Relaxed structures from a DFT study of the reaction MoO2Cl2 → MoO2Cl* + Cl* (dissociative adsorption) on bare β-Ga2O3(010)

They can include metastable forms and reference structures, such as a clean host or a free molecule. Learned potentials proposed many of the starting structures, and made any amorphous part.

A slab (Cl2Ga48MoO74), relaxed in r2SCAN+rVV10 with the first 40 atoms held:
125
Lattice="11.595 0 0 -2.9132 11.8541 0 0 0 25" pbc="T T F"
O 1.456 0.069 6.014
O 7.253 0.069 6.014
O 1.499 3.641 6.036
O 7.296 3.641 6.036
O 4.134 3.983 6
O 9.931 3.983 6
O -1.263 7.878 6.001
O 4.535 7.878 6.001
O 1.372 8.219 6.035
O 7.17 8.219 6.035
O 1.416 11.791 6.014
O 7.213 11.791 6.014
Ga 1.415 1.8 6.404
Ga 7.213 1.8 6.404
Ga -0.049 4.481 6.366
Ga 5.748 4.481 6.366
Ga 2.92 7.38 6.366
Ga 8.718 7.38 6.366
Ga 1.456 10.06 6.404
Ga 7.253 10.06 6.404
Ga 4.34 0.983 7.488
Ga 10.137 0.983 7.488
Ga 3.006 4.064 7.471
Ga 8.803 4.064 7.471
Ga -0.135 7.796 7.471
Ga 5.663 7.796 7.471
Ga -1.469 10.877 7.488
Ga 4.329 10.877 7.488
O 0.099 5.854 7.574
O 5.896 5.854 7.574
O 2.772 6.006 7.574
O 8.57 6.006 7.574
O 0.068 2.008 7.723
O 5.866 2.008 7.723
O 2.818 2.07 7.684
O 8.616 2.07 7.684
O 0.053 9.79 7.684
O 5.85 9.79 7.684
O 2.803 9.852 7.723
O 8.6 9.852 7.723
O 4.183 4.081 9.043
O 9.986 4.082 9.047
O -1.354 7.804 9.031
O 4.459 7.795 9.041
O 4.294 0.011 9.11
O 10.098 0.02 9.116
O 1.545 3.874 9.132
O 7.358 3.876 9.117
O 1.29 7.993 9.138
O 7.092 7.991 9.111
O -1.411 11.85 9.092
O 4.364 11.821 9.13
Ga 0.005 4.923 9.197
Ga 5.807 4.912 9.187
Ga 2.85 6.938 9.191
Ga 8.624 6.936 9.187
Ga 1.553 9.968 9.19
Ga 7.325 9.973 9.249
Ga 1.322 1.902 9.267
Ga 7.142 1.882 9.262
Ga 3.001 4.002 10.529
Ga 8.795 4.012 10.531
Ga -0.202 7.826 10.497
Ga 5.649 7.845 10.522
Ga 4.319 1.035 10.638
O 2.784 2.063 10.624
O 8.574 2.059 10.636
Ga -1.487 10.897 10.628
Ga 10.092 0.996 10.677
O 2.795 5.917 10.69
O 5.838 5.943 10.681
O 8.652 5.941 10.7
O 0.048 5.96 10.701
O 0.072 9.798 10.656
O 5.894 9.79 10.656
O 2.736 9.969 10.708
O 8.534 9.989 10.743
Ga 4.361 10.841 10.688
O 0.145 1.799 10.776
O 5.945 1.854 10.754
O 4.227 3.966 12.039
O 10.042 3.978 12.028
O 4.421 7.893 12.041
O 1.438 3.849 12.123
O 7.251 3.877 12.09
O -1.326 7.946 12.093
O 7.213 7.981 12.101
Ga 1.429 9.986 12.068
O 4.264 0.004 12.227
O 1.485 8.058 12.214
Ga -0.036 4.973 12.307
Ga 5.757 4.969 12.284
Ga 2.932 6.852 12.297
Ga 8.723 6.902 12.311
O -1.321 11.813 12.254
O 4.345 11.784 12.311
O 7.057 11.849 12.269
Ga 1.157 1.896 12.442
Ga 6.976 1.915 12.411
Ga 7.421 9.937 12.362
Ga 8.698 4.13 13.339
Ga 5.768 7.703 13.343
Ga 2.892 4.1 13.359
Ga 0.03 7.725 13.384
Ga -1.405 10.505 13.513
O 8.53 2.323 13.644
Ga 4.183 1.223 13.664
Ga 9.975 1.201 13.7
O 2.715 2.287 13.702
O 5.904 9.5 13.69
O 0.212 9.627 13.734
O 5.81 1.868 13.838
O 2.86 5.83 13.779
O 8.691 5.853 13.775
O 0.018 6.009 13.792
O 5.789 5.988 13.775
O 8.617 9.855 13.81
Ga 4.685 10.817 13.81
O 0.001 1.848 13.869
O 2.991 10.099 14.318
O 0.679 11.843 15.09
Cl 8.78 0.039 15.418
Mo 1.724 10.491 15.569
O 0.911 9.184 16.24
Cl 2.939 11.312 17.253

A slab (Cl2Ga48MoO74), relaxed in r2SCAN+rVV10 with the first 40 atoms held:
125
Lattice="11.595 0 0 -2.9132 11.8541 0 0 0 25" pbc="T T F"
O 1.456 0.069 6.014
O 7.253 0.069 6.014
O 1.499 3.641 6.036
O 7.296 3.641 6.036
O 4.134 3.983 6
O 9.931 3.983 6
O -1.263 7.878 6.001
O 4.535 7.878 6.001
O 1.372 8.219 6.035
O 7.17 8.219 6.035
O 1.416 11.791 6.014
O 7.213 11.791 6.014
Ga 1.415 1.8 6.404
Ga 7.213 1.8 6.404
Ga -0.049 4.481 6.366
Ga 5.748 4.481 6.366
Ga 2.92 7.38 6.366
Ga 8.718 7.38 6.366
Ga 1.456 10.06 6.404
Ga 7.253 10.06 6.404
Ga 4.34 0.983 7.488
Ga 10.137 0.983 7.488
Ga 3.006 4.064 7.471
Ga 8.803 4.064 7.471
Ga -0.135 7.796 7.471
Ga 5.663 7.796 7.471
Ga -1.469 10.877 7.488
Ga 4.329 10.877 7.488
O 0.099 5.854 7.574
O 5.896 5.854 7.574
O 2.772 6.006 7.574
O 8.57 6.006 7.574
O 0.068 2.008 7.723
O 5.866 2.008 7.723
O 2.818 2.07 7.684
O 8.616 2.07 7.684
O 0.053 9.79 7.684
O 5.85 9.79 7.684
O 2.803 9.852 7.723
O 8.6 9.852 7.723
O 4.191 4.083 9.048
O 9.98 4.077 9.049
O 4.463 7.783 9.042
O 10.095 0.024 9.119
O 1.553 3.876 9.126
O 7.367 3.88 9.113
O -1.33 7.804 9.054
O 7.099 7.986 9.114
O -1.42 11.849 9.1
O 4.362 11.821 9.131
O 1.378 11.85 9.083
Ga 7.146 1.883 9.243
Ga 0.004 4.914 9.186
Ga 5.814 4.918 9.19
Ga 2.853 6.925 9.197
Ga 8.644 6.946 9.191
O 1.304 7.989 9.156
Ga 1.55 9.95 9.191
Ga 1.318 1.902 9.262
Ga 7.329 9.973 9.259
Ga 3.012 4.001 10.535
Ga 8.786 4.038 10.536
Ga -0.186 7.825 10.549
Ga 5.659 7.843 10.519
Ga 4.335 1.052 10.563
O 2.795 2.076 10.606
O 0.073 9.812 10.643
O 5.894 9.782 10.639
Ga -1.485 10.894 10.648
Ga 10.092 0.996 10.682
O 5.949 1.887 10.726
O 8.551 2.045 10.666
O 2.824 5.908 10.707
O 5.838 5.934 10.696
O 0.083 5.952 10.679
O 8.667 5.964 10.712
O 2.715 10.002 10.724
Ga 4.364 10.827 10.687
O 0.12 1.847 10.758
O 8.538 9.985 10.752
O 10.056 3.965 12.001
O 4.438 7.911 12.034
O 1.454 3.83 12.128
O 4.24 3.909 12.09
O 7.302 3.898 12.072
O 7.247 7.999 12.141
Ga 1.388 10.049 12.065
O 1.602 0.038 12.212
O 4.277 0.108 12.201
O -1.255 7.888 12.163
O 1.484 8.083 12.238
Ga 7.121 1.913 12.325
Ga 5.778 4.949 12.298
Ga -0.033 4.967 12.264
Ga 2.936 6.896 12.289
Ga 8.762 6.914 12.34
O 4.359 11.78 12.302
O 7.064 11.85 12.267
Ga 1.143 1.908 12.412
Ga 7.466 9.946 12.4
Ga 8.745 4.137 13.347
Ga 5.781 7.71 13.346
Ga 4.319 1.557 13.369
Ga 2.86 4.156 13.388
Ga 0.114 7.675 13.499
O 8.616 2.327 13.629
O 0.163 9.783 13.586
Ga 10.012 1.157 13.734
O 5.88 9.509 13.708
Ga -1.427 10.813 13.684
O 5.951 1.963 13.779
O 2.757 2.33 13.777
O 8.692 5.849 13.795
O 0.032 5.916 13.773
O 2.877 5.881 13.777
O 5.787 5.99 13.77
O 8.651 9.962 13.827
Ga 4.636 10.813 13.824
O 0.079 1.716 13.907
O 2.878 10.215 14.265
O 1.031 8.156 15.305
Mo 1.45 9.848 15.345
Cl 8.719 0.053 15.429
Cl -0.263 11.606 15.629
O 1.932 10.133 16.926

A slab (Cl2Ga48MoO74), relaxed in r2SCAN+rVV10 with the first 40 atoms held:
125
Lattice="11.595 0 0 -2.9132 11.8541 0 0 0 25" pbc="T T F"
O 1.456 0.069 6.014
O 7.253 0.069 6.014
O 1.499 3.641 6.036
O 7.296 3.641 6.036
O 4.134 3.983 6
O 9.931 3.983 6
O -1.263 7.878 6.001
O 4.535 7.878 6.001
O 1.372 8.219 6.035
O 7.17 8.219 6.035
O 1.416 11.791 6.014
O 7.213 11.791 6.014
Ga 1.415 1.8 6.404
Ga 7.212 1.8 6.404
Ga -0.049 4.481 6.366
Ga 5.748 4.481 6.366
Ga 2.92 7.38 6.366
Ga 8.718 7.38 6.366
Ga 1.456 10.06 6.404
Ga 7.253 10.06 6.404
Ga 4.34 0.983 7.488
Ga 10.137 0.983 7.488
Ga 3.006 4.064 7.47
Ga 8.803 4.064 7.47
Ga -0.135 7.796 7.471
Ga 5.663 7.796 7.471
Ga -1.469 10.877 7.488
Ga 4.329 10.877 7.488
O 0.099 5.854 7.574
O 5.896 5.854 7.574
O 2.772 6.006 7.574
O 8.57 6.006 7.574
O 0.068 2.008 7.723
O 5.866 2.008 7.723
O 2.818 2.07 7.684
O 8.616 2.07 7.684
O 0.053 9.79 7.684
O 5.85 9.79 7.684
O 2.803 9.852 7.722
O 8.6 9.852 7.722
O 4.184 4.072 9.032
O -1.326 7.816 9.046
O 4.469 7.785 9.04
O 4.295 0.018 9.116
O 10.092 0.025 9.111
O 1.542 3.852 9.142
O 7.365 3.883 9.092
O 9.986 4.07 9.051
O 1.298 7.999 9.139
O 7.095 7.991 9.108
O 4.38 11.839 9.111
Ga 7.129 1.895 9.23
Ga 0.005 4.917 9.194
Ga 5.81 4.912 9.182
Ga 2.852 6.947 9.189
Ga 8.646 6.96 9.177
Ga 1.542 9.973 9.195
Ga 7.352 9.973 9.246
O -1.417 11.803 9.151
Ga 1.311 1.858 9.261
Ga 3.003 4.013 10.504
Ga 8.779 4.044 10.527
Ga -0.169 7.844 10.534
Ga 5.65 7.821 10.528
Ga 4.314 1.023 10.658
Ga 10.082 1.017 10.657
O 5.917 1.895 10.692
O 2.755 2.052 10.668
O 8.536 2.058 10.655
O 2.75 5.915 10.681
O 5.823 5.919 10.684
O 0.051 5.955 10.694
O 8.66 5.965 10.685
O 0.141 9.812 10.71
O 5.907 9.786 10.663
O 2.803 9.952 10.658
O 8.534 9.974 10.738
Ga -1.454 10.839 10.744
Ga 4.401 10.869 10.662
O 0.124 1.827 10.774
O 7.319 3.937 12.019
O 4.181 3.991 12.011
O 10.046 3.955 12.019
O 4.373 7.86 12.014
O -1.339 7.924 12.087
O 7.146 7.96 12.092
Ga 1.636 9.987 12.093
O 9.891 0.004 12.214
O 1.405 3.803 12.189
O 1.406 8.07 12.227
O 4.292 0.017 12.264
Ga 1.303 1.87 12.32
Ga 7.053 1.964 12.281
Ga 5.751 4.918 12.289
Ga -0.047 4.96 12.278
Ga 2.872 6.849 12.294
Ga 8.69 6.933 12.291
Ga 7.342 9.917 12.302
O -1.287 11.83 12.308
O 4.304 11.813 12.283
Ga 8.711 4.179 13.331
Ga 5.699 7.67 13.346
Ga 2.892 4.094 13.376
Ga -0.065 7.656 13.418
O 5.832 2.257 13.604
Ga 9.852 1.114 13.7
Ga 4.34 1.333 13.662
O 2.752 2.263 13.72
O 8.576 2.376 13.656
O 5.766 9.467 13.68
O 8.489 9.945 13.727
Ga 4.475 10.713 13.741
O 2.83 5.828 13.779
O 0.003 5.934 13.79
O 8.688 5.896 13.767
O 5.77 5.953 13.767
O 0.054 1.323 13.907
O 2.717 10.015 13.914
Ga -2.14 11.397 13.918
O 0.175 9.315 14.205
O 4.508 0.265 15.213
Mo 1.31 10.361 15.206
Cl 8.506 0.021 15.361
Cl -1.053 11.298 15.901
O 1.779 9.711 16.67
